Relaxed structures: amorphous Ta44Zr37Pb19 oxide

A learned potential made each cell by melting and quenching, and DFT then relaxed it at 0 K.

A cell of the glass, with its volume free (O65Pb6Ta14Zr12), relaxed in r2SCAN+rVV10:
97
Lattice="10.9118 0 0 0 10.9118 0 0 0 10.9118" pbc="T T T"
O 4.804 1.718 0.059
O 10.464 1.892 0.148
O 10.681 4.649 0.186
Ta 3.975 3.372 0.301
Pb 8.385 9.22 0.369
O 3.942 7.751 0.477
Pb 1.389 6.48 0.568
O 2.258 2.392 0.803
O 10.872 9.159 0.883
O 8.815 6.96 0.958
Zr 4.191 9.655 1.368
Pb 5.588 6.272 1.505
O 8.211 4.691 1.603
O 1.069 0.39 1.693
O 6.287 9.929 1.675
O 4.619 3.911 1.932
O 2.518 8.916 2.548
Ta 1.667 2.018 2.681
Pb 8.762 2.625 2.805
Zr 0.515 9.533 2.771
O 4.91 8.314 2.927
O 1.844 4.025 2.961
Zr 8.761 6.234 2.959
O 4.334 10.878 3.048
O 3.913 5.935 3.21
O 9.965 7.971 3.293
O 10.073 4.882 3.534
O 6.802 6.206 3.452
Ta 6.228 10.319 3.523
O 0.036 2.234 3.598
O 3.375 2.184 3.628
O 9.866 10.596 3.609
O 7.023 1.027 3.699
O 1.585 6.936 3.818
Ta 3.908 4.095 3.916
Ta 3.383 7.724 3.921
O 1.628 0.405 3.96
O 7.535 9.118 4.306
Zr 0.933 5.194 4.436
O 5.553 4.206 4.724
Zr 3.466 0.375 4.942
Ta 9.269 8.692 4.966
O 8.58 6.775 5.139
Zr 10.795 0.736 5.171
O 2.971 9.15 5.203
O 0.375 9.317 5.16
O 2.769 4.618 5.343
Zr 6.418 6.079 5.444
O 5.305 10.301 5.368
O 9.126 2.389 5.489
O 4.742 7.265 5.464
O 9.176 10.43 6.08
O 3.695 1.933 6.174
O 10.836 4.973 6.245
Pb 7.008 1.333 6.288
O 1.8 0.184 6.451
O 0.585 2.295 6.484
O 1.704 7.14 6.581
Ta 1.59 8.942 6.71
Ta 9.95 3.479 6.841
O 6.896 7.538 6.885
O 9.742 8.201 6.863
Zr 5.317 8.783 7.02
O 5.715 5.014 7.227
O 8.293 4.609 7.326
Ta 2.402 1.729 7.616
Pb 3.166 5.538 7.658
O 3.248 9.289 7.766
O 8.848 0.942 7.936
Zr 8.673 6.741 7.858
O 6.149 10.445 7.921
Ta 9.463 9.934 8.04
O 0.446 9.628 8.191
O 2.123 3.488 8.321
O 6.46 2.37 8.486
O 3.91 1.149 8.615
O 10.233 3.182 8.708
Ta 6.578 4.282 8.716
O 4.891 7.631 8.656
O 8.357 8.674 8.895
O 1.306 1.247 9.209
O 9.901 6.3 9.313
O 2.071 7.231 9.42
Ta 5.594 0.617 9.47
O 7.391 5.96 9.481
Ta 3.461 8.433 9.623
Zr 8.859 1.763 9.785
O 9.74 10.654 9.875
O 5.113 4.322 9.957
Zr 0.923 3.237 10.107
O 8.052 3.663 10.105
O 4.974 9.922 10.277
O 7.27 0.716 10.434
O 2.517 4.594 10.647
O 2.546 9.882 10.691
Zr 0.723 10.819 10.684
Ta 8.902 5.354 10.769

A cell of the glass, with its volume free (O65Pb6Ta14Zr12), relaxed in r2SCAN+rVV10:
97
Lattice="10.9416 0 0 0 10.9416 0 0 0 10.9416" pbc="T T T"
O 6.411 0.433 0.035
O 7.933 9.284 0.127
Ta 4.671 1.534 0.249
Zr 7.953 2.295 0.169
O 5.989 2.853 0.641
Ta 9.599 8.455 0.605
O 0.221 9.786 0.636
O 3.342 2.905 0.674
O 0.576 7.047 0.786
Zr 10.069 5.071 0.874
O 8.911 6.762 0.952
Zr 4.629 7.821 1.031
O 8.852 0.808 1.222
O 8.519 3.884 1.24
Zr 2.136 10.104 1.18
O 1.196 1.164 1.264
O 1.058 4.233 1.293
O 3.461 6.109 1.38
O 5.594 9.493 1.81
O 3.818 0.75 2.027
Zr 7.34 10.3 2.059
Zr 2.116 2.811 2.307
Zr 1.758 6.082 2.291
O 3.047 8.669 2.262
O 9.33 9.381 2.346
Zr 10.535 0.427 2.371
Pb 6.164 4.678 2.44
O 5.878 7.001 2.419
O 6.548 1.119 2.845
O 10.442 5.518 2.898
O 1.129 10.154 3.133
O 0.621 2.008 3.508
O 2.357 4.546 3.546
O 8.965 0.625 3.843
Ta 4.791 1.061 3.753
O 4.089 2.79 3.755
O 1.686 7.176 4.041
O 7.144 9.141 3.968
O 7.524 6.028 4.197
Ta 6.049 7.613 4.243
Zr 2.579 9.177 4.261
O 4.974 5.545 4.524
O 9.47 3.121 4.637
O 6.924 3.564 4.585
Zr 9.36 5.183 4.59
O 4.385 8.329 4.603
O 3.564 10.934 4.671
Ta 7.805 1.872 4.774
Pb 9.352 9.286 4.809
Ta 3.488 4.356 5.197
O 6.049 1.075 5.271
O 10.102 7.026 5.316
Zr 0.344 2.477 5.502
O 2.294 2.941 5.775
Ta 1.008 6.783 5.835
O 0.47 0.491 5.927
O 0.238 4.849 5.896
Ta 6.473 5.123 5.995
O 1.488 8.736 5.999
O 6.392 7.123 6.109
O 2.625 5.713 6.213
O 4.923 3.863 6.385
O 8.431 1.552 6.499
O 8.258 4.898 6.462
Pb 4.279 1.471 7.182
O 9.999 9.172 7.158
Ta 0.609 10.17 7.352
O 10.529 2.929 7.519
O 0.589 6.794 7.754
O 2.609 10.827 7.838
Pb 9.072 7.142 7.854
O 6.042 5.519 7.96
Zr 0.705 4.653 8.149
O 4.023 7.934 8.084
Ta 9.138 1.777 8.357
O 5.233 10.498 8.39
O 10.695 0.422 8.536
O 2.154 3.47 8.594
O 7.127 8.331 8.621
O 8.14 0.076 8.764
Ta 5.623 7.158 8.755
O 1.518 8.969 8.751
O 7.623 2.617 9.091
Ta 3.468 9.549 9.057
O 4.504 2.003 9.43
O 2.198 5.929 9.406
Ta 6.749 10.078 9.515
O 10.162 8.068 9.736
Pb 1.262 1.695 9.845
Pb 3.967 4.394 9.807
O 10.606 5.314 9.777
Ta 1.115 7.341 9.821
O 9.871 2.35 10.112
O 5.15 8.894 10.182
O 5.473 6.472 10.469
O 3.355 10.87 10.573
O 2.693 8.398 10.676

A cell of the glass, with its volume free (O65Pb6Ta14Zr12), relaxed in r2SCAN+rVV10:
97
Lattice="11.2187 0 0 0 11.2187 0 0 0 11.2187" pbc="T T T"
O 2.611 1.522 0.118
O 11.039 7.375 0.177
Ta 5.321 0.424 0.282
O 5.131 7.818 0.401
O 9.286 9.397 0.44
O 2.651 6.916 0.523
Ta 9.264 7.419 0.891
O 2.188 9.441 0.939
O 0.147 2.849 0.964
O 9.453 1.277 1.148
Zr 8.185 10.912 1.22
Ta 2.017 0.253 1.339
Pb 7.683 3.317 1.262
O 5.081 3.812 1.272
O 6.32 9.893 1.54
O 6.618 1.23 1.572
O 3.989 0.15 1.735
O 9.388 5.685 1.699
Zr 1.244 7.584 1.745
Ta 6 8.09 2.067
O 0.398 0.024 2.442
O 5.686 6.168 2.432
O 7.959 7.954 2.42
O 0.793 5.87 2.642
O 10.549 8.133 2.59
O 2.003 1.79 2.667
Zr 10.92 1.892 2.734
Ta 5.035 4.413 3.026
O 9.28 3.22 3.11
O 3.057 4.674 3.239
O 8.468 10.478 3.254
Zr 10.261 5.02 3.384
O 4.777 8.662 3.369
O 6.736 3.62 3.479
O 2.272 7.746 3.57
Pb 5.426 0.473 3.805
Ta 9.45 8.981 3.826
O 0.592 3.589 3.863
O 4.352 2.647 4.006
Ta 2.437 2.854 4.167
O 2.766 10.416 4.529
O 8.63 5.252 4.635
Zr 1.897 5.879 4.556
Ta 3.422 8.723 4.842
O 10.78 9.916 4.792
O 10.021 1.614 4.868
O 5.036 5.338 4.928
Pb 6.648 7.032 4.929
Zr 8.097 3.093 4.984
O 11.18 5.906 5.218
O 9.053 7.869 5.246
O 7.077 1.433 5.391
O 1.967 1.628 5.488
O 2.719 4.257 5.742
O 2.8 7.107 5.921
O 5.07 8.425 5.933
Ta 10.43 0.132 5.952
O 4.423 0.661 6.012
Zr 9.447 5.984 6.398
O 6.389 3.676 6.471
Ta 2.683 0.1 6.55
Ta 4.536 4.383 6.555
O 9.128 3.893 6.695
O 2.97 9.416 6.795
O 7.476 6.57 6.933
O 0.687 0.002 7.041
O 9.003 10.913 6.964
Zr 5.931 1.556 7.108
Zr 4.127 7.784 7.631
O 4.301 2.852 7.729
O 4.352 5.745 7.755
O 6.151 10.938 7.873
O 2.922 0.606 8.312
O 7.559 1.896 8.389
O 9.356 5.946 8.428
Zr 8.288 3.764 8.578
Zr 7.858 10.822 8.748
Ta 7.579 7.032 8.848
O 5.799 7.703 8.803
O 8.375 8.788 8.8
O 6.968 5.069 9.288
O 2.931 8.13 9.264
Zr 3.036 2.235 9.526
O 0.848 2.452 9.543
O 9.67 0.374 9.661
Pb 10.919 9.61 9.872
O 2.935 4.195 9.993
O 9.475 3.179 10.077
O 4.976 1.789 10.304
Ta 10.678 1.73 10.625
O 4.356 10.204 10.597
O 7.052 11.07 10.648
Pb 0.879 4.678 10.742
Pb 4.836 5.237 10.658
O 7.998 7.004 10.826
Ta 3.495 8.561 10.963
O 0.595 0.117 11.104

A cell of the glass, with its volume free (O65Pb6Ta14Zr12), relaxed in r2SCAN+rVV10:
97
Lattice="11.2453 0 0 0 11.2453 0 0 0 11.2453" pbc="T T T"
Ta 3.815 2.922 0.01
Zr 6.632 5.442 0.01
O 8.189 6.554 0.009
O 10.439 3.017 0.516
O 1.029 0.872 0.638
O 6.39 10.271 0.706
O 8.519 1.192 1.025
O 7.805 3.787 1.037
O 5.075 3.988 1.02
Zr 4.554 9.048 1.021
O 2.68 8.194 1.092
Ta 0.2 4.695 1.23
O 11.205 8.751 1.632
O 3.307 2.174 1.911
O 3.799 10.609 1.918
Ta 7.507 11.129 1.949
O 8.783 9.753 1.966
O 1.545 5.797 2.051
O 6.178 1.773 2.245
O 10.044 5.312 2.173
O 6.636 5.599 2.22
Pb 8.57 7.021 2.182
Ta 1.446 1.563 2.319
O 0.693 3.2 2.626
Ta 6.658 3.615 2.626
Pb 4.224 5.906 2.741
Zr 1.416 7.71 2.729
O 5.362 8.262 2.83
Zr 4.469 0.843 3.109
O 11.039 0.72 3.154
Zr 10.465 9.881 3.171
O 6.134 10.768 3.296
O 1.351 9.843 3.545
O 8.163 3.231 3.686
O 8.585 0.242 3.788
O 2.449 0.975 3.905
O 5.3 4.089 3.89
Zr 9.768 2.132 4.103
O 2.855 7.543 4.096
O 11.062 7.879 4.105
Ta 5.698 9.196 4.46
O 4.166 10.504 4.848
O 7.525 8.822 4.86
O 4.864 1.772 4.953
Ta 2.155 10.577 5.065
O 10.844 3.435 5.188
O 9.955 9.686 5.268
O 3.508 5.46 5.442
Ta 8.389 10.726 5.645
Zr 4.449 3.658 5.728
O 4.94 7.963 5.695
O 9.141 1.342 5.864
O 6.474 10.715 5.894
O 0.756 0.092 5.973
Ta 3.026 7.162 6.04
Ta 11.006 8.024 6.136
O 2.15 8.982 6.089
O 2.545 3.079 6.23
O 1.165 6.704 6.32
Pb 7.171 6.926 6.502
Zr 4.914 0.549 6.632
Ta 0.771 3.391 6.656
O 9.588 7.039 6.671
O 5.786 4.816 6.804
O 3.096 11.23 7.262
O 5.063 2.465 7.408
O 0.028 1.929 7.54
O 8.617 10.872 7.529
O 7.719 2.989 7.612
O 11.189 9.168 7.639
O 0.485 4.652 7.932
Zr 9.173 1.632 8.011
O 3.656 7.171 7.988
Zr 0.842 10.988 8.044
O 6.395 8.26 8.306
Ta 6.147 3.8 8.376
O 5.485 11.203 8.51
Pb 9.939 5.473 9.076
O 2.055 1.308 9.214
O 5.986 5.764 9.164
Ta 5.016 7.497 9.258
O 10.698 0.439 9.398
O 9.906 3.047 9.438
O 1.952 9.956 9.433
Zr 3.635 11.129 9.416
Pb 7.333 10.267 9.551
O 8.004 1.313 9.728
O 4.641 3.569 9.675
O 7.392 3.898 9.968
O 4.447 9.229 10.129
Zr 0.514 2.003 10.245
Pb 0.947 8.325 10.725
O 4.233 1.139 10.887
O 0.049 5.626 10.851
Ta 8.643 2.644 10.98
O 1.968 3.435 11.164
O 5.205 7.064 11.219

A cell of the glass, with its volume free (O65Pb6Ta14Zr12), relaxed in r2SCAN+rVV10:
97
Lattice="11.1189 0 0 0 11.1189 0 0 0 11.1189" pbc="T T T"
O 11.017 0.454 0.044
O 3.375 4.291 0.008
O 4.902 9.811 0.076
Zr 6.77 10.921 0.214
O 6.352 4.499 0.349
O 7.453 8.642 0.285
O 0.978 3.642 0.382
O 4.732 6.864 0.408
O 1.597 9.768 0.465
O 3.149 0.798 0.683
O 9.891 5.66 0.989
Zr 10.448 9.745 1.028
O 7.232 1.835 1.115
Ta 8.581 7.182 1.132
O 8.705 10.798 1.249
Ta 10.601 3.896 1.628
Zr 1.347 0.667 1.748
Zr 2.763 3.943 1.923
O 5.71 0.035 1.968
O 4.579 2.874 1.964
O 10.766 1.972 2.086
O 7.295 6.522 2.216
O 9.628 8.253 2.242
Ta 4.237 1.072 2.446
Zr 8.808 1.424 2.435
Pb 5.141 8.43 2.354
O 8.85 3.562 2.479
O 3.37 5.726 2.526
Pb 6.621 4.388 2.698
O 2.298 2.126 2.804
O 0.718 4.523 2.824
Pb 1.09 6.957 2.83
O 0.276 10.33 2.775
O 2.875 10.794 2.996
O 3.111 8.082 3.823
O 8.701 0.821 4.201
O 4.623 1.389 4.306
O 5.94 9.753 4.264
O 3.853 4.088 4.438
Zr 3.821 6.202 4.505
O 5.64 7.097 4.522
Zr 1.891 9.628 4.456
O 1.8 5.911 4.796
O 0.559 8.172 4.862
Pb 9.679 10.142 5.128
O 8.202 7.76 5.28
O 0.799 0.041 5.512
Ta 3.724 2.544 5.461
O 10.186 5.596 5.53
Ta 6.404 8.613 5.548
O 1.933 2.22 6.071
O 7.301 5.282 6.236
Ta 0.764 6.445 6.29
O 2.77 9.866 6.291
Pb 10.807 3.233 6.518
Ta 8.796 6.472 6.531
O 7.545 10.064 6.52
O 4.256 5.92 6.567
O 4.901 3.195 6.794
Ta 2.037 0.331 6.945
O 3.923 1.006 6.863
O 5.173 8.519 6.97
O 1.128 4.9 7.349
O 10.425 7.39 7.301
O 2.018 7.495 7.269
O 9.416 1.068 7.449
Zr 5.769 4.929 7.395
O 6.438 1.329 7.74
Ta 7.836 0.133 7.941
O 7.887 7.582 7.948
O 9.123 4.993 8.099
Zr 3.88 7.453 8.08
O 0.843 0.041 8.391
Ta 4.662 1.821 8.547
O 3.116 2.876 8.802
O 9.374 9.921 8.795
O 0.159 2.878 8.901
O 5.608 6.322 8.902
Pb 0.6 8.542 8.97
O 3.482 0.277 9.092
O 5.754 3.627 9.11
O 3.218 5.756 9.202
Zr 10.439 1.133 9.344
O 6.92 9.991 9.322
O 3.07 8.719 9.445
Zr 1.825 4.262 9.508
Ta 8.236 8.559 9.508
O 8.303 1.076 9.831
O 0.284 5.76 9.779
Ta 9.65 5.186 9.857
O 5.65 1.305 10.239
O 8.335 6.528 10.266
Zr 7.13 2.809 10.522
Ta 4.849 5.425 10.52
Ta 3.238 10.248 10.585
O 9.175 3.532 10.69
O 9.912 8.364 10.727

A cell of the glass, with its volume free (O66Pb7Ta14Zr12), relaxed in r2SCAN+rVV10:
99
Lattice="11.2496 0 0 0 11.2496 0 0 0 11.2496" pbc="T T T"
Ta 9.856 4.291 0.054
Zr 4.356 8.286 0.13
O 2.031 9.125 0.163
O 7.413 0.377 0.315
O 3.057 0.752 0.383
O 10.569 2.474 0.39
Zr 1.369 7.141 0.405
O 8.065 8.661 0.375
O 0.56 11.184 0.561
Zr 1.218 2.053 0.909
O 3.254 6.971 1.08
O 10.709 8.228 1.059
Pb 4.514 4.468 1.432
Ta 7.346 7.014 1.402
Pb 9.525 10.35 1.432
O 4.208 9.85 1.478
O 5.231 2.285 1.594
Ta 6.732 1.281 1.803
Zr 2.234 10.479 1.78
O 1.465 3.728 1.929
O 9.955 4.576 1.906
O 6.632 5.347 1.978
O 5.86 8.155 1.977
O 0.823 6.377 2.228
O 8.015 2.309 2.562
O 8.691 7.132 2.647
O 1.474 0.951 2.738
O 1.369 9.074 2.942
Ta 5.212 9.571 3.134
O 6.355 11.12 3.067
Ta 0.502 4.739 3.344
Zr 10.737 7.709 3.253
Pb 8.239 4.428 3.529
O 3.619 10.544 3.689
O 9.636 9.382 3.789
O 4.654 4.355 3.866
O 11.115 3.122 4.14
O 10.462 5.905 4.192
O 4.342 8.178 4.3
O 6.669 8.983 4.465
Zr 0.961 1.528 4.616
O 1.917 5.08 4.562
Zr 2.415 9.034 4.72
Pb 4.694 1.497 5.032
O 2.712 2.567 4.951
O 0.764 7.916 5.103
O 10.395 0.629 5.244
Ta 3.604 4.467 5.31
O 1.68 10.816 5.341
Zr 8.51 9.545 5.436
O 7.052 6.171 5.651
Ta 5.812 7.601 5.657
O 4.176 6.243 6.051
O 9.729 8.189 6.263
O 4.037 0.01 6.62
O 4.584 3.403 6.581
O 7.293 8.378 6.726
O 1.034 1.395 6.886
O 2.42 8.915 6.894
O 4.874 8.569 7.013
O 8.68 10.781 7.023
Ta 10.294 0.568 7.101
Zr 0.385 8.084 7.103
Zr 8.483 6.72 7.176
Ta 2.328 11.057 7.22
O 9.566 2.141 7.632
O 1.849 6.604 7.654
O 0.225 10.119 7.664
O 1.493 4.075 7.79
O 10.506 6.359 7.839
Ta 3.699 7.324 7.849
Pb 6.234 2.955 8.146
O 7.799 5.108 8.237
O 5.335 6.376 8.399
O 2.857 1.408 8.494
Ta 1.19 2.459 8.766
Ta 0.687 5.475 8.91
O 8.166 7.585 9.009
O 2.485 10.406 9.092
O 0.071 0.892 9.187
O 10.971 3.823 9.51
O 5.356 1.409 9.584
Ta 6.681 5.777 9.65
O 3.496 7.864 9.567
O 0.355 8.067 9.552
Pb 7.234 9.911 9.597
Ta 3.901 0.397 9.984
Pb 9.019 1.523 9.995
Zr 0.598 10.108 10.01
O 5.739 4.279 10.052
O 1.95 5.741 10.236
O 9.808 9.891 10.169
O 4.897 10.06 10.229
O 1.967 2.781 10.419
Zr 9.619 7.779 10.49
O 8.3 3.549 10.685
O 10.773 5.978 10.686
O 5.969 7.1 10.934
O 8.312 6.049 11.146
